Relaxed structures from a DFT study of the reaction AlH3(N(CH3)3)* → AlH3* + N(CH3)3* on Al/Sc-terminated Al3Sc(111) precovered with 16.4 Al per nm²

They can include metastable forms and reference structures, such as a clean host or a free molecule. Learned potentials proposed many of the starting structures, and made any amorphous part.

A slab (Al67Sc16), relaxed in rev-vdW-DF2 with the first 32 atoms held:
83
Lattice="11.5808 0 0 -5.7904 10.0292 0 0 0 30" pbc="T T F"
Sc 0 0 6
Al 2.895 0 6
Sc 5.79 0 6
Al 8.686 0 6
Al -1.448 2.507 6
Al 1.448 2.507 6
Al 4.343 2.507 6
Al 7.238 2.507 6
Sc -2.895 5.015 6
Al 0 5.015 6
Sc 2.895 5.015 6
Al 5.79 5.015 6
Al -4.343 7.522 6
Al -1.448 7.522 6
Al 1.448 7.522 6
Al 4.343 7.522 6
Al 1.448 0.836 8.364
Al 4.343 0.836 8.364
Al 7.238 0.836 8.364
Al 10.133 0.836 8.364
Sc 0 3.343 8.364
Al 2.895 3.343 8.364
Sc 5.79 3.343 8.364
Al 8.686 3.343 8.364
Al -1.448 5.85 8.364
Al 1.448 5.85 8.364
Al 4.343 5.85 8.364
Al 7.238 5.85 8.364
Sc -2.895 8.358 8.364
Al 0 8.358 8.364
Sc 2.895 8.358 8.364
Al 5.79 8.358 8.364
Al -0.001 1.687 10.734
Al 5.787 1.704 10.719
Sc 8.696 1.673 10.748
Al 4.319 4.196 10.749
Sc -0.004 6.698 10.738
Sc 5.785 6.695 10.744
Al -4.333 9.188 10.715
Al -1.467 9.2 10.73
Al 1.438 9.197 10.71
Al 4.338 9.186 10.697
Sc 2.886 1.671 10.775
Al -1.464 4.19 10.756
Al 1.456 4.182 10.751
Al 7.244 4.188 10.768
Al -2.894 6.673 10.758
Al 2.883 6.685 10.766
Sc 5.787 0.059 13.001
Al -0.008 5.001 13.029
Sc 5.78 9.973 12.998
Al 4.342 2.546 13.119
Al 7.246 2.499 13.14
Al 5.792 5.009 13.114
Al -4.314 7.514 13.109
Al 2.877 9.996 13.052
Al 1.407 2.464 13.182
Al 10.142 2.477 13.219
Sc -2.892 5.01 13.224
Sc 2.882 5.018 13.207
Al 1.418 7.544 13.198
Al 4.316 7.53 13.158
Al -1.427 7.574 13.155
Al 2.891 0.001 13.275
Al 7.451 0.543 15.436
Al 0.084 3.724 15.394
Al 4.091 9.477 15.433
Al 4.994 1.532 15.534
Al -0.167 6.253 15.519
Al 6.528 8.463 15.533
Al 0.466 1.11 15.648
Al 4.668 4.206 15.558
Al 6.863 5.796 15.59
Al -2.609 7.292 15.619
Al -0.509 8.886 15.608
Al 2.55 2.703 15.714
Al 7.187 3.199 15.765
Al 4.363 6.801 15.806
Al 1.93 7.849 15.954
Al 9.601 2.14 16.056
Al -2.919 10.018 16.146
Al 2.274 5.215 16.422
Al -2.329 4.789 16.47
